Relaxed structures: P-3m1 MgBr2(0001) on P63/mmc MoS2(0001)

9 cells of MgBr2(0001) on 13 of MoS2(0001), with [1-210] along [7-5-20]; the film is strained by −0.2% and −0.2% in the plane and +0.6% along its normal. The learned potential PET-MAD placed the film on the substrate, for up to three pairs of terminations. DFT then relaxed up to 6 Å on each side of the interface, with the rest of the substrate held and the rest of the film rigid, and the same atoms of each slab alone.

The interface (54 Br, 27 Mg, 52 Mo and 104 S atoms), relaxed in r2SCAN+rVV10:
237
Lattice="-3.1748 10.9977 0 -7.9369 -8.2483 0 0 0 53.76" pbc="T T F"
S -7.938 -4.581 6.584
S -4.763 -4.581 6.584
S -9.526 -1.832 6.584
S -6.351 -1.832 6.584
S -3.176 -1.832 6.584
S -7.938 0.918 6.584
S -4.763 0.918 6.584
S -1.589 0.918 6.584
S -9.526 3.667 6.584
S -6.351 3.667 6.584
S -3.176 3.667 6.584
S -4.763 6.417 6.584
S -3.176 9.166 6.584
Mo -7.939 -6.415 8.139
Mo -6.352 -3.666 8.139
Mo -7.939 -0.916 8.139
Mo -4.764 -0.916 8.139
Mo -1.59 -0.916 8.139
Mo -9.527 1.833 8.139
Mo -6.352 1.833 8.139
Mo -3.177 1.833 8.139
Mo -7.939 4.583 8.139
Mo -4.764 4.583 8.139
Mo -1.59 4.583 8.139
Mo -6.352 7.332 8.139
Mo -3.177 7.332 8.139
S -7.939 -4.581 9.695
S -4.764 -4.58 9.695
S -9.526 -1.831 9.695
S -6.352 -1.831 9.695
S -3.177 -1.831 9.695
S -7.939 0.918 9.695
S -4.764 0.918 9.695
S -1.589 0.918 9.695
S -9.526 3.668 9.695
S -6.352 3.668 9.695
S -3.177 3.668 9.695
S -4.764 6.417 9.695
S -3.177 9.167 9.695
S -7.937 -6.415 12.745
S -6.349 -3.666 12.745
S -7.937 -0.917 12.745
S -4.762 -0.917 12.745
S -1.587 -0.917 12.745
S -9.524 1.833 12.745
S -6.349 1.833 12.745
S -3.175 1.833 12.745
S -7.937 4.582 12.745
S -4.762 4.582 12.745
S -1.587 4.582 12.745
S -6.349 7.332 12.745
S -3.175 7.332 12.745
Mo -7.937 -4.582 14.3
Mo -4.762 -4.582 14.3
Mo -9.524 -1.833 14.3
Mo -6.35 -1.833 14.3
Mo -3.175 -1.833 14.3
Mo -7.937 0.916 14.3
Mo -4.762 0.916 14.3
Mo -1.587 0.916 14.3
Mo -9.524 3.666 14.3
Mo -6.35 3.666 14.3
Mo -3.175 3.666 14.3
Mo -4.762 6.415 14.3
Mo -3.175 9.165 14.3
S -7.937 -6.415 15.856
S -6.349 -3.666 15.856
S -7.937 -0.917 15.856
S -4.762 -0.917 15.856
S -1.587 -0.917 15.856
S -9.524 1.833 15.856
S -6.349 1.833 15.856
S -3.175 1.833 15.856
S -7.937 4.582 15.856
S -4.762 4.582 15.856
S -1.587 4.582 15.856
S -6.349 7.332 15.856
S -3.175 7.332 15.856
S -7.937 -4.582 18.946
S -4.762 -4.582 18.946
S -9.524 -1.833 18.946
S -6.35 -1.833 18.946
S -3.175 -1.833 18.946
S -7.937 0.916 18.946
S -4.762 0.916 18.946
S -1.587 0.916 18.946
S -9.524 3.666 18.946
S -6.35 3.666 18.946
S -3.175 3.666 18.946
S -4.762 6.415 18.946
S -3.175 9.165 18.946
Mo -7.937 -6.415 20.502
Mo -6.349 -3.666 20.502
Mo -7.937 -0.917 20.502
Mo -4.762 -0.917 20.502
Mo -1.587 -0.917 20.502
Mo -9.524 1.833 20.502
Mo -6.349 1.833 20.502
Mo -3.175 1.833 20.502
Mo -7.937 4.582 20.502
Mo -4.762 4.582 20.502
Mo -1.587 4.582 20.502
Mo -6.349 7.332 20.502
Mo -3.175 7.332 20.502
S -7.937 -4.582 22.057
S -4.762 -4.582 22.057
S -9.524 -1.833 22.057
S -6.35 -1.833 22.057
S -3.175 -1.833 22.057
S -7.937 0.916 22.057
S -4.762 0.916 22.057
S -1.587 0.916 22.057
S -9.524 3.666 22.057
S -6.35 3.666 22.057
S -3.175 3.666 22.057
S -4.762 6.415 22.057
S -3.175 9.165 22.057
S -7.927 -6.41 25.089
S -6.343 -3.663 25.107
S -7.934 -0.916 25.111
S -4.764 -0.921 25.102
S -1.582 -0.923 25.088
S -9.514 1.834 25.101
S -6.351 1.834 25.107
S -3.179 1.834 25.091
S -7.929 4.586 25.107
S -4.762 4.584 25.108
S -1.585 4.586 25.103
S -6.343 7.326 25.106
S -3.17 7.327 25.106
Mo -1.584 0.915 26.636
Mo -7.937 -4.582 26.655
Mo -4.758 -4.582 26.666
Mo -9.522 -1.835 26.667
Mo -6.347 -1.835 26.667
Mo -3.167 -1.837 26.652
Mo -7.934 0.916 26.667
Mo -4.761 0.91 26.655
Mo -9.521 3.67 26.654
Mo -6.347 3.665 26.668
Mo -3.174 3.662 26.657
Mo -4.756 6.413 26.667
Mo -3.167 9.165 26.651
S -7.945 -6.415 28.198
S -6.353 -3.669 28.222
S -7.934 -0.916 28.229
S -4.749 -0.922 28.216
S -1.577 -0.908 28.196
S -9.526 1.844 28.213
S -6.341 1.829 28.225
S -3.168 1.821 28.2
S -7.939 4.587 28.224
S -4.756 4.577 28.225
S -1.591 4.575 28.218
S -6.339 7.337 28.222
S -3.168 7.343 28.222
Br -4.7 -3.874 31.631
Br -8.39 -2.956 31.635
Br -5.766 -0.197 31.642
Br -9.464 0.695 31.637
Br -6.811 3.456 31.631
Br -4.169 6.208 31.63
Br -7.328 -6.636 31.651
Br -2.065 -1.126 31.657
Br -3.098 2.56 31.656
Mg -6.81 -4.485 33.145
Mg -4.179 -1.735 33.147
Mg -7.878 -0.818 33.147
Mg -5.229 1.941 33.147
Mg -6.286 5.598 33.141
Mg -3.645 8.342 33.147
Mg -1.52 1.016 33.162
Mg -8.927 2.841 33.15
Mg -2.578 4.693 33.15
Br -6.285 -2.346 34.639
Br -3.644 0.408 34.639
Br -7.343 1.319 34.641
Br -0.987 3.158 34.642
Br -4.697 4.074 34.64
Br -8.395 4.985 34.638
Br -2.053 6.82 34.648
Br -5.758 7.731 34.638
Br -3.107 10.477 34.642
Br -7.344 -6.611 37.859
Br -4.698 -3.861 37.859
Br -8.402 -2.945 37.859
Br -2.053 -1.112 37.859
Br -5.757 -0.195 37.859
Br -9.46 0.721 37.859
Br -3.111 2.554 37.859
Br -6.815 3.471 37.859
Br -4.169 6.22 37.859
Mg -6.815 -4.472 39.36
Mg -4.169 -1.723 39.36
Mg -7.873 -0.806 39.36
Mg -1.524 1.027 39.36
Mg -5.228 1.943 39.36
Mg -8.932 2.86 39.36
Mg -2.582 4.692 39.36
Mg -6.286 5.609 39.36
Mg -3.64 8.358 39.36
Br -6.285 -2.334 40.861
Br -3.64 0.416 40.861
Br -7.344 1.332 40.861
Br -0.994 3.165 40.861
Br -4.698 4.082 40.861
Br -8.402 4.998 40.861
Br -2.052 6.831 40.861
Br -5.756 7.747 40.861
Br -3.111 10.497 40.861
Br -7.341 -6.614 44.168
Br -4.695 -3.865 44.168
Br -8.399 -2.948 44.168
Br -2.05 -1.116 44.168
Br -5.754 -0.199 44.168
Br -9.458 0.717 44.168
Br -3.108 2.55 44.168
Br -6.812 3.467 44.168
Br -4.166 6.216 44.168
Mg -6.813 -4.478 45.669
Mg -4.168 -1.729 45.669
Mg -7.872 -0.812 45.669
Mg -1.522 1.021 45.669
Mg -5.226 1.937 45.669
Mg -8.93 2.854 45.669
Mg -2.58 4.687 45.669
Mg -6.284 5.603 45.669
Mg -3.639 8.352 45.669
Br -6.283 -2.337 47.176
Br -3.637 0.413 47.176
Br -7.341 1.329 47.176
Br -0.992 3.162 47.176
Br -4.695 4.079 47.176
Br -8.399 4.995 47.176
Br -2.05 6.828 47.176
Br -5.754 7.745 47.176
Br -3.108 10.494 47.176

The strained slab of P-3m1 MgBr2(0001) alone (54 Br and 27 Mg atoms), relaxed in r2SCAN+rVV10:
81
Lattice="-3.1748 10.9977 0 -7.9369 -8.2483 0 0 0 28.8" pbc="T T F"
Br -7.342 -6.612 6.591
Br -4.697 -3.861 6.591
Br -8.4 -2.944 6.589
Br -2.052 -1.112 6.59
Br -5.755 -0.195 6.589
Br -9.459 0.722 6.589
Br -3.11 2.555 6.591
Br -6.813 3.471 6.59
Br -4.167 6.221 6.591
Mg -6.816 -4.47 8.097
Mg -4.171 -1.72 8.097
Mg -7.874 -0.803 8.097
Mg -1.524 1.029 8.097
Mg -5.229 1.945 8.097
Mg -8.931 2.862 8.097
Mg -2.582 4.696 8.097
Mg -6.287 5.611 8.097
Mg -3.64 8.362 8.097
Br -6.285 -2.333 9.598
Br -3.639 0.417 9.598
Br -7.342 1.332 9.6
Br -0.993 3.166 9.599
Br -4.696 4.082 9.597
Br -8.401 4.998 9.598
Br -2.051 6.833 9.598
Br -5.755 7.749 9.597
Br -3.108 10.499 9.599
Br -7.344 -6.611 12.894
Br -4.698 -3.861 12.894
Br -8.402 -2.945 12.894
Br -2.053 -1.112 12.894
Br -5.757 -0.195 12.894
Br -9.46 0.721 12.894
Br -3.111 2.554 12.894
Br -6.815 3.471 12.894
Br -4.169 6.22 12.894
Mg -6.815 -4.472 14.395
Mg -4.169 -1.723 14.395
Mg -7.873 -0.806 14.395
Mg -1.524 1.027 14.395
Mg -5.228 1.943 14.395
Mg -8.932 2.86 14.395
Mg -2.582 4.692 14.395
Mg -6.286 5.609 14.395
Mg -3.64 8.358 14.395
Br -6.285 -2.334 15.895
Br -3.64 0.416 15.895
Br -7.344 1.332 15.895
Br -0.994 3.165 15.895
Br -4.698 4.082 15.895
Br -8.402 4.998 15.895
Br -2.052 6.831 15.895
Br -5.756 7.747 15.895
Br -3.111 10.497 15.895
Br -7.341 -6.614 19.203
Br -4.695 -3.865 19.203
Br -8.399 -2.948 19.203
Br -2.05 -1.116 19.203
Br -5.754 -0.199 19.203
Br -9.458 0.717 19.203
Br -3.108 2.55 19.203
Br -6.812 3.467 19.203
Br -4.166 6.216 19.203
Mg -6.813 -4.478 20.703
Mg -4.168 -1.729 20.703
Mg -7.872 -0.812 20.703
Mg -1.522 1.021 20.703
Mg -5.226 1.937 20.703
Mg -8.93 2.854 20.703
Mg -2.58 4.687 20.703
Mg -6.284 5.603 20.703
Mg -3.639 8.352 20.703
Br -6.283 -2.337 22.211
Br -3.637 0.413 22.211
Br -7.341 1.329 22.211
Br -0.992 3.162 22.211
Br -4.695 4.079 22.211
Br -8.399 4.995 22.211
Br -2.05 6.828 22.211
Br -5.754 7.745 22.211
Br -3.108 10.494 22.211
